Relaxed structures: GaAs0.375Sb0.625/In0.25Al0.75As0.875Sb0.125 on InP(001)

Each layer is strained to the substrate's lattice, and an alloy is one quasirandom cell.

A superlattice of the two layers (Al18As32Ga24In6Sb16), relaxed in r2SCAN:
96
Lattice="8.3226 0 0 0 8.3226 0 0 0 35.2576" pbc="T T T"
Ga 0.125 0.025 0.745
Ga 0.122 4.138 0.743
Ga 4.049 0.146 0.786
Ga 4.051 4.015 0.82
Sb 6.248 0.041 2.219
Sb 6.255 4.122 2.232
As 2.083 0.055 2.267
As 2.075 4.108 2.276
Ga 2.145 6.244 3.605
Ga 2.065 2.08 3.729
Ga 6.148 6.245 3.732
Ga 6.271 2.079 3.844
As 4.147 2.081 5.139
As 4.124 6.243 5.119
As 0.026 2.08 5.188
Sb 0.013 6.245 5.18
Ga 4.15 0.001 6.52
Ga 4.15 4.162 6.521
Ga 0.009 0.113 6.65
Ga 0.009 4.05 6.65
Sb 2.118 0.039 8.166
Sb 6.204 0.035 8.174
Sb 2.119 4.125 8.171
Sb 6.203 4.129 8.178
Ga 2.081 6.246 9.674
Ga 6.246 6.246 9.723
Ga 2.188 2.079 9.795
Ga 6.127 2.08 9.834
Sb 0.026 2.082 11.303
As 4.128 2.073 11.292
Sb 0.034 6.245 11.292
Sb 4.135 6.253 11.27
Ga 4.079 4.065 12.739
Ga 4.084 0.1 12.778
Ga 0.103 0 12.893
Ga 0.102 4.166 12.889
As 2.132 0.026 14.298
Sb 6.214 0.031 14.331
As 2.148 4.146 14.271
Sb 6.192 4.14 14.295
Ga 2.116 2.099 15.71
Ga 2.2 6.237 15.662
Ga 6.086 6.234 15.842
Ga 6.219 2.102 15.921
As 0.067 2.177 17.129
As 4.097 2.078 17.238
Sb 0.029 6.16 17.167
As 4.094 6.247 17.287
Al 4.107 4.131 18.637
Al 4.111 0.031 18.66
In 0.049 0.12 18.725
Al 0.055 4.03 18.714
As 6.219 4.011 19.951
As 6.121 0.131 20.082
As 2.107 4.117 20.141
As 2.203 0.03 20.233
In 6.262 6.192 21.421
Al 6.179 2.117 21.542
Al 2.049 6.221 21.5
Al 2.142 2.092 21.619
As 8.296 2.103 22.844
As 0.068 6.218 22.917
As 4.192 2.12 23.079
Sb 4.103 6.217 23.139
In 8.247 0.019 24.44
Al 4.264 0.12 24.544
In 0.009 4.138 24.524
Al 4.167 4.054 24.629
Sb 2.148 0.015 26.09
As 6.175 0.014 26.085
As 2.174 4.134 26.071
As 6.16 4.144 26.059
Al 6.191 6.219 27.442
Al 6.205 2.099 27.458
Al 2.106 2.19 27.549
Al 2.123 6.122 27.534
As 8.299 2.201 28.774
As 8.292 6.123 28.793
As 4.172 2.097 28.927
As 4.185 6.223 28.949
In 0.002 0.022 30.233
Al 4.156 0.014 30.311
Al 4.178 4.145 30.337
Al 8.295 4.136 30.272
As 6.168 0.105 31.733
As 2.049 4.144 31.666
As 6.263 4.055 31.687
As 2.148 0.011 31.754
Al 2.007 6.22 33.046
Al 2.07 2.098 33.114
Al 6.248 2.091 33.196
In 6.324 6.231 33.164
As 4.115 2.099 34.533
As 0.043 2.08 34.554
As 0.155 6.243 34.648
Sb 4.034 6.226 34.687
